Relaxed structures: Fm-3m CaF2(111) on C2/c Bi2Ti4O11(20-1)

5 cells of CaF2(111) on 1 of Bi2Ti4O11(20-1), with [10-1] along [010]; the film is strained by −0.9% and −2.1% in the plane and +1.7% along its normal. The learned potential PET-MAD placed the film on the substrate, for up to three pairs of terminations. DFT then relaxed up to 6 Å on each side of the interface, with the rest of the substrate held and the rest of the film rigid, and the same atoms of each slab alone.

The interface (12 Bi, 30 Ca, 60 F, 66 O and 24 Ti atoms), relaxed in r2SCAN+rVV10:
192
Lattice="3.8013 0 0 1.9007 16.2713 0 0 0 53.76" pbc="T T F"
O 1.028 5.157 6.92
Ti 2.903 5.366 7.409
O 4.701 14.855 7.416
Bi 3.114 13.281 7.467
O 2.926 7.045 7.966
O 4.755 11.928 7.967
O 4.803 8.87 8.835
Ti 4.748 16.052 8.786
O 2.832 1.642 8.945
O 2.916 4.455 8.981
O 2.834 15.912 9.015
Ti 2.762 8.553 9.063
O 2.883 13.173 9.566
Ti 2.842 2.989 10.113
O 2.895 10.261 10.145
Bi 4.849 11.718 10.061
O 4.741 15.006 10.39
O 0.947 2.994 10.607
Bi 0.749 6.051 10.735
O 2.844 7.686 10.706
Ti 2.845 14.942 10.784
O 2.802 4.898 11.503
O 0.94 0.168 11.779
O 2.856 2.105 12.002
Ti 2.884 9.402 11.976
O 4.761 9.151 12.169
O 2.773 13.771 12.195
Ti 0.982 1.959 12.312
O 2.855 11.081 12.662
O 0.921 6.395 12.863
O 0.998 3.544 13.531
Bi 2.595 5.132 13.596
O 2.859 8.256 13.635
Ti 2.851 12.643 13.614
Ti 4.751 8.245 14.048
O 4.744 12.633 14.027
O 0.902 1.073 14.131
Bi 5.007 15.756 14.066
O 2.881 14.493 14.799
O 4.754 9.761 15.042
Ti 0.92 2.693 15.327
O 2.838 2.499 15.546
O 1.038 7.105 15.504
O 2.838 11.71 15.462
Ti 4.722 11.516 15.682
O 0.953 4.449 15.967
O 4.781 15.987 16.21
O 4.704 13.136 16.877
Bi 3.107 14.725 16.943
O 0.942 1.577 16.982
Ti 0.95 5.964 16.961
Ti 2.851 1.567 17.395
O 2.859 5.954 17.373
Bi 2.595 9.077 17.412
O 4.8 10.666 17.478
O 0.921 7.815 18.145
O 2.848 3.082 18.389
Ti 4.782 12.286 18.674
O 0.963 5.031 18.809
O 2.763 0.426 18.851
O 2.864 12.092 18.893
Ti 2.881 4.837 19.028
O 4.749 14.041 19.313
O 2.821 9.309 19.557
O 2.899 6.457 20.224
Bi 4.496 8.046 20.29
O 4.76 11.169 20.329
Ti 4.752 15.557 20.307
Ti 2.851 11.159 20.741
O 2.843 15.546 20.72
Bi 1.206 2.398 20.759
O 2.803 3.987 20.825
O 2.881 1.136 21.492
O 2.833 12.708 21.735
Ti 2.813 5.55 22.061
O 2.955 9.988 22.113
O 4.739 14.664 22.201
O 0.943 5.395 22.384
Ti 2.847 14.407 22.391
O 2.878 7.333 22.588
O 0.995 2.626 22.862
Bi 3.053 1.487 23.626
Ti 2.908 8.852 23.552
O 2.85 16.127 23.693
O 2.841 4.483 23.762
O 4.809 8.787 23.952
Bi 4.841 12.062 24.247
O 2.798 13.567 24.227
Ti 0.942 4.486 24.271
O 2.852 10.653 24.679
O 2.927 7.915 25.339
Ti 2.922 15.235 25.318
O 0.766 3.026 25.413
O 0.995 5.858 25.422
Ti 1.014 7.725 25.552
O 4.672 14.945 25.567
O 4.852 11.817 26.343
O 0.794 0.447 26.509
Bi 2.73 10.455 26.802
O 1.092 8.911 26.92
Ti 0.796 2.129 27.032
O 2.568 2.503 27.49
F 0.612 1.724 29.108
F 2.357 11.473 29.242
F 4.311 14.722 29.247
F 2.398 5.096 29.281
F 4.204 8.257 29.483
Ca 2.479 2.878 29.906
Ca 2.427 15.816 29.997
Ca 4.282 6.076 30.119
Ca 4.291 12.607 30.096
Ca 2.317 9.281 30.216
F 2.449 0.686 30.783
F 0.543 3.857 30.81
F 4.246 10.466 30.937
F 2.398 13.65 30.869
F 2.356 7.14 30.988
F 2.422 2.837 32.394
F 4.301 12.63 32.446
F 2.425 15.858 32.358
F 4.278 6.047 32.462
F 2.372 9.352 32.497
Ca 2.418 0.681 33.185
Ca 0.512 3.886 33.216
Ca 2.404 13.707 33.244
Ca 2.383 7.139 33.281
Ca 4.281 10.442 33.276
F 0.514 1.723 34.03
F 4.309 14.791 34.036
F 2.4 4.97 34.059
F 4.286 8.248 34.058
F 2.391 11.532 34.057
F 2.401 0.675 35.609
F 0.5 3.929 35.609
F 2.401 7.184 35.609
F 4.301 10.438 35.609
F 2.401 13.692 35.609
Ca 0.5 1.754 36.419
Ca 2.401 5.008 36.419
Ca 4.301 8.262 36.419
Ca 2.401 11.517 36.419
Ca 4.301 14.771 36.419
F 2.401 2.832 37.227
F 4.301 6.087 37.227
F 2.401 9.341 37.227
F 4.301 12.595 37.227
F 2.401 15.849 37.227
F 0.5 1.76 38.794
F 2.401 5.014 38.794
F 4.301 8.269 38.794
F 2.401 11.523 38.794
F 4.301 14.777 38.794
Ca 2.401 2.838 39.604
Ca 4.301 6.093 39.604
Ca 2.401 9.347 39.604
Ca 4.301 12.601 39.604
Ca 2.401 15.856 39.604
F 2.401 0.663 40.413
F 0.5 3.917 40.413
F 2.401 7.171 40.413
F 4.301 10.426 40.413
F 2.401 13.68 40.413
F 2.402 2.85 41.98
F 4.302 6.105 41.98
F 2.402 9.359 41.98
F 4.302 12.613 41.98
F 2.402 15.867 41.98
Ca 2.399 0.677 42.796
Ca 0.498 3.931 42.796
Ca 2.399 7.186 42.796
Ca 4.299 10.44 42.796
Ca 2.399 13.694 42.796
F 0.502 1.757 43.603
F 2.402 5.011 43.603
F 4.303 8.266 43.603
F 2.402 11.52 43.603
F 4.303 14.774 43.603
F 2.406 0.688 45.145
F 0.506 3.943 45.145
F 2.406 7.197 45.145
F 4.307 10.451 45.145
F 2.406 13.705 45.145
Ca 0.505 1.767 45.963
Ca 2.405 5.021 45.963
Ca 4.306 8.276 45.963
Ca 2.405 11.53 45.963
Ca 4.306 14.784 45.963
F 2.407 2.854 46.801
F 4.308 6.108 46.801
F 2.407 9.362 46.801
F 4.308 12.617 46.801
F 2.407 15.871 46.801

The strained slab of Fm-3m CaF2(111) alone (30 Ca and 60 F atoms), relaxed in r2SCAN+rVV10:
90
Lattice="3.8013 0 0 1.9007 16.2713 0 0 0 30.72" pbc="T T F"
F 0.508 1.746 6.594
F 2.409 5.001 6.594
F 4.31 8.255 6.594
F 2.408 11.509 6.594
F 4.309 14.763 6.594
Ca 2.408 2.831 7.42
Ca 4.309 6.085 7.42
Ca 2.407 9.339 7.42
Ca 4.309 12.593 7.421
Ca 2.408 15.848 7.42
F 2.408 0.657 8.233
F 0.508 3.912 8.233
F 2.409 7.166 8.233
F 4.309 10.42 8.234
F 2.408 13.674 8.234
F 2.408 2.84 9.775
F 4.309 6.094 9.775
F 2.408 9.349 9.776
F 4.309 12.603 9.775
F 2.408 15.857 9.775
Ca 2.408 0.667 10.587
Ca 0.507 3.921 10.587
Ca 2.408 7.176 10.587
Ca 4.308 10.43 10.587
Ca 2.408 13.684 10.587
F 0.507 1.749 11.396
F 2.407 5.003 11.396
F 4.308 8.257 11.396
F 2.407 11.512 11.396
F 4.308 14.766 11.396
F 2.407 0.678 12.957
F 0.506 3.933 12.957
F 2.407 7.187 12.957
F 4.308 10.441 12.957
F 2.407 13.695 12.957
Ca 0.506 1.757 13.767
Ca 2.407 5.011 13.767
Ca 4.308 8.265 13.767
Ca 2.407 11.52 13.767
Ca 4.308 14.774 13.767
F 2.407 2.835 14.576
F 4.308 6.09 14.576
F 2.407 9.344 14.576
F 4.308 12.598 14.576
F 2.407 15.852 14.576
F 0.506 1.763 16.142
F 2.407 5.017 16.142
F 4.308 8.272 16.142
F 2.407 11.526 16.142
F 4.308 14.78 16.142
Ca 2.407 2.841 16.952
Ca 4.308 6.096 16.952
Ca 2.407 9.35 16.952
Ca 4.308 12.604 16.952
Ca 2.407 15.859 16.952
F 2.407 0.666 17.761
F 0.506 3.92 17.761
F 2.407 7.174 17.761
F 4.308 10.429 17.761
F 2.407 13.683 17.761
F 2.408 2.853 19.328
F 4.309 6.108 19.328
F 2.408 9.362 19.328
F 4.309 12.616 19.328
F 2.408 15.87 19.328
Ca 2.405 0.68 20.144
Ca 0.504 3.934 20.144
Ca 2.405 7.189 20.144
Ca 4.306 10.443 20.144
Ca 2.405 13.697 20.144
F 0.508 1.76 20.951
F 2.409 5.014 20.951
F 4.309 8.269 20.951
F 2.409 11.523 20.951
F 4.309 14.777 20.951
F 2.413 0.691 22.494
F 0.512 3.946 22.494
F 2.413 7.2 22.494
F 4.314 10.454 22.494
F 2.413 13.708 22.494
Ca 0.511 1.77 23.311
Ca 2.412 5.024 23.311
Ca 4.312 8.279 23.311
Ca 2.412 11.533 23.311
Ca 4.312 14.787 23.311
F 2.413 2.857 24.149
F 4.314 6.111 24.149
F 2.414 9.365 24.149
F 4.314 12.62 24.149
F 2.413 15.874 24.149
